Relaxed structures: P4/mmm BaNb4O6(001) on Fm-3m Cu(111)

5 cells of BaNb4O6(001) on 15 of Cu(111), with [2-10] along [3-41]; the film is strained by −0.8% and −4.5% in the plane and +2.0% along its normal. The learned potential PET-MAD placed the film on the substrate, for up to three pairs of terminations. DFT then relaxed up to 6 Å on each side of the interface, with the rest of the substrate held and the rest of the film rigid, and the same atoms of each slab alone.

The interface (10 Ba, 90 Cu, 40 Nb and 60 O atoms), relaxed in r2SCAN+rVV10:
200
Lattice="-2.5239 8.7432 0 -8.8338 -2.1858 0 0 0 40.32" pbc="T T F"
Cu -7.571 -1.462 6.51
Cu -8.833 0.724 6.51
Cu -6.309 0.724 6.51
Cu -3.785 0.724 6.51
Cu -1.261 0.724 6.51
Cu -10.095 2.909 6.51
Cu -7.571 2.909 6.51
Cu -5.047 2.909 6.51
Cu -2.523 2.909 6.51
Cu -8.833 5.095 6.51
Cu -6.309 5.095 6.51
Cu -3.785 5.095 6.51
Cu -7.571 7.281 6.51
Cu -5.047 7.281 6.51
Cu -2.523 7.281 6.51
Cu -8.834 -0.734 8.538
Cu -6.31 -0.734 8.538
Cu -3.786 -0.734 8.538
Cu -7.572 1.452 8.538
Cu -5.048 1.452 8.538
Cu -2.524 1.452 8.538
Cu -8.834 3.638 8.538
Cu -6.31 3.638 8.538
Cu -3.786 3.638 8.538
Cu -1.262 3.638 8.538
Cu -10.096 5.823 8.538
Cu -7.572 5.824 8.538
Cu -5.048 5.824 8.538
Cu -2.524 5.824 8.538
Cu -3.786 8.009 8.538
Cu -8.829 -2.184 10.571
Cu -7.567 0.002 10.571
Cu -5.043 0.002 10.571
Cu -2.519 0.002 10.571
Cu -8.829 2.188 10.571
Cu -6.305 2.188 10.571
Cu -3.781 2.188 10.571
Cu -1.257 2.188 10.571
Cu -10.091 4.374 10.571
Cu -7.567 4.374 10.571
Cu -5.043 4.374 10.571
Cu -2.519 4.374 10.571
Cu -8.829 6.559 10.571
Cu -6.305 6.559 10.571
Cu -3.781 6.559 10.571
Cu -7.562 -1.454 12.617
Cu -8.831 0.725 12.618
Cu -6.299 0.725 12.621
Cu -3.78 0.726 12.617
Cu -1.25 0.725 12.635
Cu -10.092 2.919 12.606
Cu -7.569 2.914 12.612
Cu -5.048 2.914 12.613
Cu -2.518 2.911 12.613
Cu -8.828 5.109 12.633
Cu -6.306 5.11 12.622
Cu -3.783 5.102 12.62
Cu -7.563 7.287 12.642
Cu -5.035 7.294 12.625
Cu -2.518 7.296 12.641
Cu -7.563 1.444 14.634
Cu -2.523 1.443 14.649
Cu -8.822 3.639 14.641
Cu -6.304 3.647 14.641
Cu -3.77 3.627 14.636
Cu -1.256 3.646 14.647
Cu -2.512 5.821 14.65
Cu -8.81 -0.741 14.669
Cu -6.302 -0.738 14.677
Cu -3.759 -0.733 14.672
Cu -5.035 1.456 14.66
Cu -7.559 5.825 14.703
Cu -5.034 5.841 14.66
Cu -10.081 5.854 14.687
Cu -3.769 8.015 14.721
Cu -1.258 2.161 16.631
Cu -10.069 4.384 16.64
Cu -5.013 4.363 16.638
Cu -7.557 0.009 16.706
Cu -5.028 -0.024 16.675
Cu -8.809 2.168 16.671
Cu -6.31 2.176 16.657
Cu -3.775 2.187 16.702
Cu -7.55 4.342 16.71
Cu -2.501 4.351 16.693
Cu -6.268 6.544 16.746
Cu -3.745 6.525 16.729
Cu -2.528 0.006 16.76
Cu -8.803 6.548 16.795
Cu -11.341 6.56 16.813
Nb -4.606 -0.951 19.235
Nb -1.569 1.67 19.226
Nb -4.36 4.725 19.247
Nb -10.148 5.145 19.232
O -0.177 0.133 19.313
O -3.067 0.34 19.321
O -8.883 0.787 19.346
Nb -7.373 2.099 19.278
O -2.965 3.193 19.335
O -8.756 3.631 19.349
O -2.856 6.046 19.332
O -5.75 6.252 19.334
O -8.648 6.478 19.312
O -5.992 0.572 19.355
O -5.866 3.412 19.353
O -7.504 -0.742 21.446
Nb -0.182 0.131 21.384
Nb -3.08 0.357 21.395
Nb -5.988 0.57 21.41
Nb -8.894 0.789 21.407
O -4.474 1.882 21.449
Nb -2.962 3.195 21.395
Nb -5.862 3.413 21.412
Nb -8.767 3.631 21.406
O -1.448 4.505 21.447
Nb -2.841 6.032 21.398
Nb -5.745 6.258 21.396
Nb -8.645 6.47 21.391
O -4.224 7.566 21.441
O -7.254 4.943 21.45
Nb -4.601 -0.961 23.471
O -0.186 0.132 23.545
Nb -1.573 1.662 23.472
Nb -7.379 2.1 23.477
Nb -4.349 4.724 23.475
Nb -10.157 5.163 23.471
O -8.641 6.473 23.547
O -3.086 0.351 23.55
O -5.989 0.569 23.563
O -8.892 0.786 23.561
O -2.961 3.194 23.555
O -5.865 3.414 23.564
O -8.769 3.631 23.561
O -2.837 6.038 23.554
O -5.737 6.256 23.554
O -4.603 -0.96 25.594
Ba -7.503 -0.74 25.596
O -1.575 1.663 25.594
Ba -4.474 1.883 25.596
O -7.38 2.1 25.594
Ba -1.446 4.506 25.596
O -4.351 4.723 25.594
Ba -7.251 4.943 25.596
O -10.156 5.16 25.594
Ba -4.222 7.566 25.596
O -0.185 0.134 27.645
O -3.089 0.353 27.64
O -5.99 0.572 27.645
O -8.894 0.79 27.64
O -2.961 3.195 27.645
O -5.865 3.413 27.64
O -8.766 3.632 27.645
O -2.836 6.036 27.64
O -5.737 6.255 27.645
O -8.641 6.473 27.64
Nb -4.602 -0.96 27.715
Nb -1.574 1.663 27.715
Nb -7.379 2.1 27.715
Nb -4.35 4.723 27.715
Nb -10.155 5.16 27.715
O -7.507 -0.743 29.791
Nb -0.182 0.129 29.768
Nb -3.083 0.355 29.77
Nb -5.987 0.566 29.768
Nb -8.888 0.793 29.77
O -4.478 1.88 29.791
Nb -2.959 3.189 29.768
Nb -5.859 3.416 29.77
Nb -8.764 3.626 29.768
O -1.449 4.503 29.791
O -7.254 4.94 29.791
Nb -2.83 6.039 29.77
Nb -5.735 6.249 29.768
Nb -8.635 6.476 29.77
O -4.226 7.564 29.791
Nb -4.602 -0.958 31.848
Nb -1.573 1.665 31.848
Nb -7.378 2.103 31.848
Nb -4.349 4.726 31.848
Nb -10.154 5.163 31.848
O -0.186 0.134 31.919
O -3.091 0.355 31.923
O -5.991 0.571 31.919
O -8.896 0.793 31.923
O -2.962 3.194 31.919
O -5.867 3.416 31.923
O -8.767 3.631 31.919
O -2.838 6.038 31.923
O -5.738 6.254 31.919
O -8.643 6.476 31.923
O -4.613 -0.962 33.931
Ba -7.5 -0.737 33.861
O -1.585 1.661 33.931
Ba -4.472 1.886 33.861
O -7.39 2.099 33.931
Ba -1.443 4.509 33.861
O -4.361 4.721 33.931
Ba -7.248 4.946 33.861
O -10.166 5.159 33.931
Ba -4.219 7.569 33.861

The strained slab of P4/mmm BaNb4O6(001) alone (10 Ba, 40 Nb and 60 O atoms), relaxed in r2SCAN+rVV10:
110
Lattice="-2.5239 8.7432 0 -8.8338 -2.1858 0 0 0 28" pbc="T T F"
O -0.191 0.133 6.713
O -3.093 0.352 6.697
O -5.995 0.57 6.713
O -8.898 0.788 6.697
O -2.967 3.192 6.713
O -5.869 3.411 6.697
O -8.772 3.63 6.713
O -2.84 6.034 6.697
O -5.744 6.252 6.713
O -8.645 6.471 6.697
Nb -4.607 -0.96 6.795
Nb -1.578 1.663 6.794
Nb -7.384 2.1 6.795
Nb -4.355 4.723 6.795
Nb -10.16 5.16 6.795
Nb -0.19 0.132 8.779
Nb -3.093 0.351 8.782
Nb -5.995 0.57 8.779
Nb -8.898 0.788 8.782
Nb -2.967 3.193 8.779
Nb -5.869 3.411 8.782
Nb -8.771 3.629 8.779
Nb -2.84 6.034 8.782
Nb -5.742 6.252 8.779
Nb -8.645 6.471 8.782
O -7.51 -0.742 8.867
O -4.481 1.881 8.867
O -1.452 4.504 8.867
O -7.257 4.941 8.867
O -4.229 7.564 8.867
Nb -4.607 -0.961 10.875
O -0.191 0.133 10.939
O -3.093 0.351 10.933
O -5.995 0.57 10.939
O -8.898 0.788 10.933
Nb -1.579 1.662 10.875
Nb -7.384 2.1 10.875
O -2.967 3.193 10.939
O -5.87 3.411 10.933
O -8.772 3.63 10.939
Nb -4.355 4.723 10.875
Nb -10.16 5.16 10.875
O -2.841 6.034 10.933
O -5.743 6.253 10.939
O -8.646 6.471 10.933
O -4.609 -0.961 12.983
Ba -7.509 -0.742 12.985
O -1.58 1.662 12.983
Ba -4.48 1.881 12.985
O -7.385 2.099 12.983
Ba -1.451 4.504 12.985
O -4.356 4.722 12.983
Ba -7.256 4.941 12.985
O -10.162 5.159 12.983
Ba -4.228 7.564 12.985
O -0.19 0.133 15.034
O -3.094 0.352 15.029
O -5.995 0.57 15.034
O -8.899 0.789 15.029
O -2.967 3.193 15.034
O -5.87 3.412 15.029
O -8.772 3.63 15.034
O -2.842 6.035 15.029
O -5.743 6.253 15.034
O -8.647 6.472 15.029
Nb -4.608 -0.961 15.104
Nb -1.579 1.662 15.104
Nb -7.384 2.099 15.104
Nb -4.356 4.722 15.104
Nb -10.161 5.159 15.104
O -7.512 -0.744 17.18
Nb -0.188 0.128 17.157
Nb -3.088 0.354 17.159
Nb -5.993 0.565 17.157
Nb -8.893 0.791 17.159
O -4.484 1.879 17.18
Nb -2.964 3.188 17.157
Nb -5.865 3.414 17.159
Nb -8.769 3.625 17.157
O -1.455 4.502 17.18
O -7.26 4.939 17.18
Nb -2.836 6.037 17.159
Nb -5.741 6.248 17.157
Nb -8.641 6.474 17.159
O -4.231 7.562 17.18
Nb -4.607 -0.959 19.237
Nb -1.578 1.664 19.237
Nb -7.383 2.101 19.237
Nb -4.355 4.724 19.237
Nb -10.16 5.161 19.237
O -0.191 0.133 19.308
O -3.096 0.354 19.312
O -5.996 0.57 19.308
O -8.901 0.791 19.312
O -2.967 3.193 19.308
O -5.872 3.414 19.312
O -8.773 3.63 19.308
O -2.844 6.037 19.312
O -5.744 6.253 19.308
O -8.649 6.474 19.312
Ba -7.506 -0.739 21.25
Ba -4.477 1.884 21.25
Ba -1.449 4.507 21.25
Ba -7.254 4.944 21.25
Ba -4.225 7.567 21.25
O -4.619 -0.963 21.32
O -1.59 1.66 21.32
O -7.395 2.097 21.32
O -4.367 4.72 21.32
O -10.172 5.157 21.32

The interface (10 Ba, 90 Cu, 40 Nb and 60 O atoms), relaxed in r2SCAN+rVV10:
200
Lattice="-2.5239 8.7432 0 -8.8338 -2.1858 0 0 0 43.2" pbc="T T F"
Cu -7.571 -1.462 7.565
Cu -8.833 0.724 7.565
Cu -6.309 0.724 7.565
Cu -3.785 0.724 7.565
Cu -1.261 0.724 7.565
Cu -10.095 2.909 7.565
Cu -7.571 2.909 7.565
Cu -5.047 2.909 7.565
Cu -2.523 2.909 7.565
Cu -8.833 5.095 7.565
Cu -6.309 5.095 7.565
Cu -3.785 5.095 7.565
Cu -7.571 7.281 7.565
Cu -5.047 7.281 7.565
Cu -2.523 7.281 7.565
Cu -8.834 -0.734 9.592
Cu -6.31 -0.734 9.592
Cu -3.786 -0.734 9.592
Cu -7.572 1.452 9.592
Cu -5.048 1.452 9.592
Cu -2.524 1.452 9.592
Cu -8.834 3.638 9.592
Cu -6.31 3.638 9.592
Cu -3.786 3.638 9.592
Cu -1.262 3.638 9.592
Cu -10.096 5.823 9.592
Cu -7.572 5.824 9.592
Cu -5.048 5.824 9.592
Cu -2.524 5.824 9.592
Cu -3.786 8.009 9.592
Cu -8.829 -2.184 11.625
Cu -7.567 0.002 11.625
Cu -5.043 0.002 11.625
Cu -2.519 0.002 11.625
Cu -8.829 2.188 11.625
Cu -6.305 2.188 11.625
Cu -3.781 2.188 11.625
Cu -1.257 2.188 11.625
Cu -10.091 4.374 11.625
Cu -7.567 4.374 11.625
Cu -5.043 4.374 11.625
Cu -2.519 4.374 11.625
Cu -8.829 6.559 11.625
Cu -6.305 6.559 11.625
Cu -3.781 6.559 11.625
Cu -7.567 -1.454 13.671
Cu -8.83 0.733 13.667
Cu -6.307 0.73 13.675
Cu -3.781 0.733 13.668
Cu -1.26 0.731 13.673
Cu -10.093 2.918 13.67
Cu -7.567 2.917 13.67
Cu -5.045 2.918 13.668
Cu -2.52 2.916 13.674
Cu -8.83 5.102 13.669
Cu -6.307 5.106 13.673
Cu -3.781 5.103 13.668
Cu -7.569 7.291 13.672
Cu -5.044 7.288 13.671
Cu -2.521 7.292 13.673
Cu -8.822 -0.723 15.699
Cu -6.298 -0.739 15.718
Cu -3.77 -0.722 15.701
Cu -7.561 1.456 15.71
Cu -5.036 1.456 15.7
Cu -2.51 1.451 15.717
Cu -8.82 3.636 15.705
Cu -6.295 3.645 15.707
Cu -3.777 3.64 15.705
Cu -1.247 3.64 15.705
Cu -10.073 5.829 15.708
Cu -7.568 5.83 15.708
Cu -5.026 5.821 15.708
Cu -2.514 5.834 15.705
Cu -3.781 8.008 15.713
Cu -5.02 -0.008 17.738
Cu -6.287 2.178 17.744
Cu -3.768 2.177 17.746
Cu -10.072 4.365 17.743
Cu -7.544 4.368 17.742
Cu -2.495 4.365 17.725
Cu -6.286 6.55 17.706
Cu -11.331 6.55 17.706
Cu -7.55 -0.011 17.754
Cu -2.499 -0.011 17.794
Cu -8.81 2.178 17.767
Cu -1.239 2.178 17.762
Cu -5.021 4.365 17.779
Cu -8.808 6.549 17.824
Cu -3.76 6.551 17.79
Ba -0.241 0.385 20.854
Ba -6.047 0.825 20.858
Ba -3.018 3.45 20.857
Ba -8.824 3.883 20.861
Ba -5.8 6.506 20.855
O -3.147 0.602 21.109
O -8.955 1.045 21.11
O -5.922 3.668 21.11
O -2.905 6.291 21.11
O -8.706 6.724 21.106
O -4.665 -0.705 23.077
O -7.567 -0.487 23.069
Nb -3.148 0.605 23.063
Nb -8.954 1.043 23.064
O -1.635 1.918 23.078
O -4.537 2.135 23.069
O -7.44 2.356 23.078
Nb -5.924 3.666 23.065
O -1.509 4.76 23.068
O -4.411 4.978 23.079
O -7.314 5.196 23.069
O -10.217 5.415 23.078
Nb -2.897 6.29 23.063
Nb -8.702 6.726 23.063
O -4.285 7.818 23.07
Nb -4.662 -0.704 25.211
Nb -7.565 -0.487 25.209
O -0.247 0.388 25.189
O -6.052 0.825 25.189
Nb -1.633 1.919 25.211
Nb -4.536 2.135 25.209
Nb -7.438 2.356 25.211
O -3.023 3.448 25.191
O -8.828 3.885 25.189
Nb -1.507 4.758 25.209
Nb -4.411 4.978 25.211
Nb -7.312 5.195 25.209
Nb -10.214 5.417 25.211
O -5.8 6.508 25.189
Nb -4.285 7.819 25.209
O -4.662 -0.704 27.344
O -7.567 -0.487 27.338
Nb -3.149 0.607 27.271
Nb -8.954 1.044 27.271
O -1.634 1.919 27.344
O -4.538 2.136 27.338
O -7.439 2.356 27.344
Nb -5.925 3.667 27.271
O -1.509 4.759 27.338
O -4.41 4.979 27.344
O -7.314 5.196 27.338
O -10.215 5.416 27.344
Nb -2.896 6.29 27.271
Nb -8.701 6.727 27.271
O -4.286 7.819 27.338
Ba -0.244 0.388 29.39
O -3.149 0.606 29.388
Ba -6.049 0.825 29.39
O -8.954 1.043 29.388
Ba -3.02 3.448 29.39
O -5.926 3.666 29.388
Ba -8.825 3.885 29.39
O -2.897 6.289 29.388
Ba -5.797 6.508 29.39
O -8.702 6.726 29.388
O -4.661 -0.706 31.423
O -7.565 -0.487 31.422
O -1.632 1.917 31.423
O -4.537 2.136 31.422
O -7.437 2.354 31.423
O -1.508 4.759 31.422
O -4.408 4.977 31.423
O -7.313 5.196 31.422
O -10.213 5.414 31.423
O -4.284 7.819 31.422
Nb -3.147 0.606 31.474
Nb -8.952 1.043 31.474
Nb -5.924 3.666 31.474
Nb -2.895 6.289 31.474
Nb -8.7 6.726 31.474
O -0.243 0.385 33.453
O -6.048 0.822 33.453
O -3.019 3.445 33.453
O -8.824 3.882 33.453
O -5.796 6.505 33.453
Nb -4.66 -0.706 33.589
Nb -7.558 -0.493 33.598
Nb -1.631 1.917 33.589
Nb -4.529 2.13 33.598
Nb -7.436 2.355 33.589
Nb -1.5 4.753 33.598
Nb -4.408 4.978 33.589
Nb -7.305 5.19 33.598
Nb -10.213 5.415 33.589
Nb -4.277 7.813 33.598
Nb -3.145 0.611 35.559
Nb -8.95 1.048 35.559
Nb -5.921 3.672 35.559
Nb -2.892 6.294 35.559
Nb -8.697 6.732 35.559
O -4.661 -0.702 35.691
O -7.562 -0.485 35.664
O -1.632 1.921 35.691
O -4.534 2.138 35.664
O -7.437 2.358 35.691
O -1.505 4.761 35.664
O -4.409 4.981 35.691
O -7.31 5.198 35.664
O -10.214 5.418 35.691
O -4.281 7.821 35.664

The strained slab of P4/mmm BaNb4O6(001) alone (10 Ba, 40 Nb and 60 O atoms), relaxed in r2SCAN+rVV10:
110
Lattice="-2.5239 8.7432 0 -8.8338 -2.1858 0 0 0 28" pbc="T T F"
O -3.152 0.605 6.679
O -8.957 1.042 6.679
O -5.928 3.665 6.679
O -2.899 6.288 6.679
O -8.705 6.725 6.679
Ba -0.245 0.386 6.777
Ba -6.051 0.824 6.777
Ba -3.022 3.446 6.777
Ba -8.828 3.883 6.777
Ba -5.799 6.507 6.777
O -4.665 -0.706 8.702
O -7.567 -0.488 8.699
O -1.636 1.917 8.701
O -4.538 2.135 8.699
O -7.441 2.354 8.701
O -1.51 4.758 8.699
O -4.413 4.977 8.701
O -7.315 5.195 8.699
O -10.218 5.414 8.701
O -4.286 7.818 8.699
Nb -3.15 0.605 8.761
Nb -8.955 1.042 8.761
Nb -5.926 3.665 8.761
Nb -2.898 6.288 8.761
Nb -8.703 6.725 8.761
Nb -4.662 -0.705 10.844
Nb -7.566 -0.489 10.845
O -0.248 0.386 10.831
O -6.053 0.823 10.83
Nb -1.635 1.917 10.844
Nb -4.537 2.134 10.845
Nb -7.438 2.356 10.844
O -3.024 3.446 10.83
O -8.829 3.883 10.83
Nb -1.509 4.757 10.845
Nb -4.411 4.977 10.844
Nb -7.314 5.194 10.845
Nb -10.215 5.415 10.844
O -5.801 6.506 10.83
Nb -4.285 7.817 10.845
Nb -3.15 0.605 12.899
Nb -8.955 1.042 12.899
Nb -5.926 3.665 12.899
Nb -2.897 6.288 12.899
Nb -8.702 6.725 12.899
O -4.664 -0.706 12.973
O -7.568 -0.489 12.966
O -1.635 1.917 12.973
O -4.539 2.134 12.966
O -7.44 2.354 12.973
O -1.51 4.757 12.966
O -4.411 4.977 12.973
O -7.316 5.194 12.966
O -10.216 5.414 12.973
O -4.287 7.817 12.966
Ba -0.245 0.387 15.018
O -3.15 0.604 15.017
Ba -6.05 0.824 15.018
O -8.955 1.041 15.017
Ba -3.022 3.447 15.018
O -5.927 3.664 15.017
Ba -8.827 3.884 15.018
O -2.898 6.287 15.017
Ba -5.798 6.507 15.018
O -8.703 6.724 15.017
O -4.662 -0.708 17.052
O -7.566 -0.488 17.051
Nb -3.148 0.604 17.102
Nb -8.953 1.041 17.102
O -1.633 1.915 17.052
O -4.538 2.135 17.051
O -7.438 2.352 17.052
Nb -5.925 3.664 17.102
O -1.509 4.758 17.051
O -4.409 4.975 17.052
O -7.314 5.195 17.051
O -10.214 5.412 17.052
Nb -2.896 6.287 17.102
Nb -8.701 6.724 17.102
O -4.285 7.818 17.051
O -0.244 0.383 19.081
O -6.049 0.82 19.081
O -3.021 3.443 19.081
O -8.825 3.881 19.081
O -5.797 6.504 19.081
Nb -4.661 -0.707 19.217
Nb -7.559 -0.495 19.226
Nb -1.632 1.916 19.217
Nb -4.53 2.128 19.226
Nb -7.438 2.353 19.217
Nb -1.502 4.751 19.226
Nb -4.409 4.976 19.217
Nb -7.307 5.188 19.226
Nb -10.214 5.413 19.217
Nb -4.278 7.811 19.226
Nb -3.146 0.61 21.187
Nb -8.951 1.047 21.187
Nb -5.922 3.67 21.187
Nb -2.894 6.293 21.187
Nb -8.699 6.73 21.187
O -4.662 -0.704 21.319
O -7.564 -0.487 21.292
O -1.633 1.919 21.319
O -4.535 2.136 21.292
O -7.439 2.356 21.319
O -1.506 4.759 21.292
O -4.41 4.979 21.319
O -7.311 5.196 21.292
O -10.215 5.416 21.319
O -4.282 7.819 21.292
